Relaxed structures: Pmmn Cu3Sn(001) on P63/mmc ZrNi3(10-10)

1 cell of Cu3Sn(001) on 1 of ZrNi3(10-10), with [100] along [0001]; the film is strained by −0.4% and −3.9% in the plane and +2.8% along its normal. The learned potential PET-MAD placed the film on the substrate, for up to three pairs of terminations. DFT then relaxed up to 6 Å on each side of the interface, with the rest of the substrate held and the rest of the film rigid, and the same atoms of each slab alone.

The interface (18 Cu, 18 Ni, 6 Sn and 6 Zr atoms), relaxed in r2SCAN+rVV10:
48
Lattice="4.2634 0 0 0 5.2483 0 0 0 40.32" pbc="T T F"
Zr 1.069 2.626 6.805
Ni 1.065 0 6.97
Ni 3.2 1.2 7.52
Ni 3.198 4.05 7.521
Ni 1.068 1.252 8.99
Ni 1.068 3.999 8.989
Ni 3.198 0.001 9.693
Zr 3.199 2.626 9.72
Zr 1.066 0 11.299
Ni 1.066 2.625 11.376
Ni 3.198 1.4 12.082
Ni 3.198 3.848 12.082
Ni 1.066 1.4 13.496
Ni 1.066 3.848 13.496
Ni 3.198 2.623 14.197
Zr 3.198 0 14.295
Zr 1.066 2.616 15.834
Ni 1.066 5.244 15.91
Ni 3.198 1.203 16.636
Ni 3.198 4.034 16.63
Ni 1.067 1.221 18.044
Ni 1.067 4.012 18.021
Zr 3.199 2.622 18.792
Ni 3.199 5.243 18.824
Sn 1.067 5.179 20.345
Cu 1.068 2.553 20.631
Cu 3.2 1.271 21.314
Cu 3.199 3.853 21.337
Cu 1.069 1.213 22.793
Cu 1.069 3.892 22.791
Cu 3.2 5.182 23.52
Sn 3.201 2.555 23.753
Sn 1.069 5.173 25.242
Cu 1.069 2.549 25.514
Cu 3.2 1.25 26.191
Cu 3.201 3.849 26.194
Cu 1.069 1.225 27.697
Cu 1.069 3.874 27.697
Cu 3.2 5.174 28.394
Sn 3.201 2.55 28.646
Sn 1.071 5.17 30.094
Cu 1.068 2.547 30.416
Cu 3.2 1.264 31.053
Cu 3.2 3.826 31.056
Cu 1.069 1.206 32.56
Cu 1.069 3.884 32.562
Cu 3.2 5.169 33.162
Sn 3.199 2.546 33.568

The slab of P63/mmc ZrNi3(10-10) alone (18 Ni and 6 Zr atoms), relaxed in r2SCAN+rVV10:
24
Lattice="4.2634 0 0 0 5.2483 0 0 0 25.6" pbc="T T F"
Zr 1.069 2.626 6.814
Ni 1.065 0 6.979
Ni 3.2 1.2 7.529
Ni 3.198 4.05 7.53
Ni 1.068 1.252 8.999
Ni 1.068 3.999 8.998
Ni 3.198 0.001 9.702
Zr 3.199 2.626 9.729
Zr 1.066 0 11.308
Ni 1.066 2.625 11.385
Ni 3.198 1.4 12.091
Ni 3.198 3.848 12.091
Ni 1.066 1.4 13.505
Ni 1.066 3.848 13.505
Ni 3.198 2.624 14.209
Zr 3.198 0 14.297
Ni 1.066 0 15.907
Zr 1.066 2.624 15.872
Ni 3.198 1.252 16.599
Ni 3.198 3.996 16.599
Ni 1.067 1.201 18.072
Ni 1.067 4.046 18.072
Ni 3.198 0 18.603
Zr 3.199 2.624 18.797

The strained slab of Pmmn Cu3Sn(001) alone (18 Cu and 6 Sn atoms), relaxed in r2SCAN+rVV10:
24
Lattice="4.2634 0 0 0 5.2483 0 0 0 26.88" pbc="T T F"
Sn 1.072 5.165 6.759
Cu 1.072 2.541 7.197
Cu 3.204 1.25 7.815
Cu 3.204 3.832 7.815
Cu 1.073 1.193 9.286
Cu 1.073 3.888 9.284
Cu 3.205 5.164 9.956
Sn 3.205 2.541 10.266
Sn 1.073 5.158 11.727
Cu 1.073 2.534 11.997
Cu 3.204 1.233 12.679
Cu 3.205 3.833 12.681
Cu 1.073 1.209 14.184
Cu 1.073 3.857 14.184
Cu 3.204 5.158 14.881
Sn 3.205 2.534 15.134
Sn 1.075 5.154 16.581
Cu 1.072 2.53 16.903
Cu 3.204 1.248 17.54
Cu 3.205 3.81 17.543
Cu 1.073 1.19 19.047
Cu 1.073 3.868 19.049
Cu 3.204 5.153 19.649
Sn 3.203 2.529 20.055

The interface (18 Cu, 18 Ni, 6 Sn and 6 Zr atoms), relaxed in r2SCAN+rVV10:
48
Lattice="4.2634 0 0 0 5.2483 0 0 0 40.32" pbc="T T F"
Ni 1.067 1.227 6.805
Ni 1.065 4.02 6.805
Ni 3.196 0 7.414
Zr 3.199 2.625 7.51
Zr 1.065 0 9.002
Ni 1.066 2.625 9.135
Ni 3.197 1.412 9.836
Ni 3.197 3.836 9.836
Ni 1.066 1.403 11.248
Ni 1.065 3.847 11.249
Ni 3.198 2.624 11.951
Zr 3.198 0 12.053
Zr 1.066 2.624 13.568
Ni 1.066 0 13.669
Ni 3.197 1.228 14.38
Ni 3.197 4.021 14.381
Ni 1.066 1.239 15.787
Ni 1.066 4.016 15.781
Ni 3.197 5.244 16.477
Zr 3.197 2.62 16.664
Zr 1.065 0.016 18.025
Ni 1.065 2.583 18.22
Ni 3.197 1.341 19.04
Ni 3.197 3.894 18.985
Sn 1.065 3.692 20.53
Cu 1.065 1.121 20.568
Cu 3.197 2.371 21.306
Cu 3.197 5.129 21.286
Cu 1.065 2.419 22.845
Cu 1.065 5.058 22.835
Cu 3.196 3.742 23.465
Sn 3.196 1.107 23.794
Sn 1.065 3.741 25.239
Cu 1.065 1.121 25.535
Cu 3.197 2.416 26.214
Cu 3.196 5.064 26.212
Cu 1.065 2.44 27.717
Cu 1.065 5.04 27.717
Cu 3.196 3.74 28.414
Sn 3.197 1.117 28.667
Sn 1.067 3.737 30.114
Cu 1.064 1.113 30.436
Cu 3.196 2.393 31.077
Cu 3.196 5.079 31.073
Cu 1.065 2.45 32.583
Cu 1.065 5.021 32.58
Cu 3.196 3.736 33.183
Sn 3.195 1.112 33.588

The slab of P63/mmc ZrNi3(10-10) alone (18 Ni and 6 Zr atoms), relaxed in r2SCAN+rVV10:
24
Lattice="4.2634 0 0 0 5.2483 0 0 0 25.6" pbc="T T F"
Ni 1.067 1.227 6.796
Ni 1.065 4.02 6.796
Ni 3.196 0 7.405
Zr 3.199 2.625 7.501
Zr 1.065 0 8.993
Ni 1.066 2.625 9.125
Ni 3.197 1.412 9.827
Ni 3.197 3.836 9.827
Ni 1.066 1.403 11.239
Ni 1.065 3.847 11.24
Ni 3.198 2.624 11.942
Zr 3.198 0 12.044
Zr 1.066 2.624 13.559
Ni 1.066 0 13.66
Ni 3.198 1.221 14.371
Ni 3.198 4.027 14.371
Ni 1.066 1.218 15.769
Ni 1.066 4.03 15.769
Ni 3.198 0 16.488
Zr 3.198 2.624 16.637
Zr 1.066 0 18.078
Ni 1.066 2.624 18.291
Ni 3.197 1.388 18.847
Ni 3.197 3.86 18.847
